Relaxed structures: Pnma PtGe(001) on Pm-3m HoHg(100)

2 cells of PtGe(001) on 3 of HoHg(100), with [010] along [010]; the film is strained by −1.4% and −4.6% in the plane and +4.5% along its normal. The learned potential PET-MAD placed the film on the substrate, for up to three pairs of terminations. DFT then relaxed up to 6 Å on each side of the interface, with the rest of the substrate held and the rest of the film rigid, and the same atoms of each slab alone.

The interface (16 Ge, 12 Hg, 12 Ho and 16 Pt atoms), relaxed in r2SCAN+rVV10:
56
Lattice="3.66 0 0 0 10.98 0 0 0 40.32" pbc="T T F"
Hg 1.829 1.824 6.811
Hg 1.829 5.484 6.811
Hg 1.829 9.144 6.811
Ho 0 3.655 8.493
Ho 0 7.315 8.493
Ho 0 10.975 8.493
Hg 1.834 1.836 10.376
Hg 1.834 5.496 10.376
Hg 1.834 9.156 10.376
Ho 0 0 12.257
Ho 0 3.66 12.257
Ho 0 7.32 12.257
Hg 1.83 1.83 14.086
Hg 1.83 5.49 14.086
Hg 1.83 9.15 14.086
Ho 0.001 3.696 15.795
Ho 0.002 7.344 15.946
Ho 0.002 10.876 16.056
Hg 1.832 1.831 17.465
Hg 1.833 5.64 17.771
Hg 1.832 9.038 17.826
Ho 0.005 3.579 19.176
Ho 0.005 7.185 19.878
Ho 1.836 0.26 20.211
Ge 1.835 3.444 21.212
Ge 1.835 8.493 21.594
Pt 0.005 1.801 21.872
Pt 0.006 10.136 22.314
Pt 0.005 4.558 22.45
Pt 0.005 7.421 23.018
Ge 1.835 0.677 23.345
Ge 1.835 5.734 23.654
Ge 0.006 3.457 24.687
Ge 0.006 9.226 24.74
Pt 1.836 1.862 25.494
Pt 1.836 7.382 25.501
Pt 1.836 4.6 26.192
Pt 1.836 10.104 26.242
Ge 0.006 6.256 26.837
Ge 0.006 0.774 26.867
Ge 1.837 2.906 27.947
Ge 1.837 8.396 27.947
Pt 0.006 4.564 28.755
Pt 0.006 10.054 28.755
Pt 0.005 1.811 29.262
Pt 0.005 7.301 29.262
Ge 1.837 0.214 30.115
Ge 1.837 5.704 30.115
Ge 0.007 3.416 31.193
Ge 0.007 8.906 31.193
Pt 1.837 1.812 32.059
Pt 1.837 7.302 32.059
Pt 1.834 4.593 32.354
Pt 1.834 10.083 32.354
Ge 0.01 0.678 33.336
Ge 0.01 6.168 33.336

The strained slab of Pnma PtGe(001) alone (16 Ge and 16 Pt atoms), relaxed in r2SCAN+rVV10:
32
Lattice="3.66 0 0 0 10.98 0 0 0 25.6" pbc="T T F"
Ge 1.841 3.024 6.92
Ge 1.841 8.514 6.92
Pt 0.01 4.621 8.005
Pt 0.01 10.111 8.005
Pt 0.011 1.939 8.325
Pt 0.011 7.429 8.325
Ge 1.84 0.328 9.02
Ge 1.84 5.818 9.02
Ge 0.01 3.537 10.235
Ge 0.01 9.027 10.235
Pt 1.84 1.871 10.959
Pt 1.84 7.361 10.959
Pt 1.84 4.609 11.639
Pt 1.84 10.099 11.639
Ge 0.01 0.784 12.327
Ge 0.01 6.274 12.327
Ge 1.839 2.916 13.396
Ge 1.839 8.406 13.396
Pt 0.008 4.574 14.204
Pt 0.008 10.064 14.204
Pt 0.007 1.821 14.711
Pt 0.007 7.311 14.711
Ge 1.84 0.224 15.564
Ge 1.84 5.714 15.564
Ge 0.01 3.426 16.642
Ge 0.01 8.916 16.642
Pt 1.84 1.822 17.508
Pt 1.84 7.312 17.508
Pt 1.837 4.603 17.803
Pt 1.837 10.093 17.803
Ge 0.012 0.688 18.785
Ge 0.012 6.178 18.785
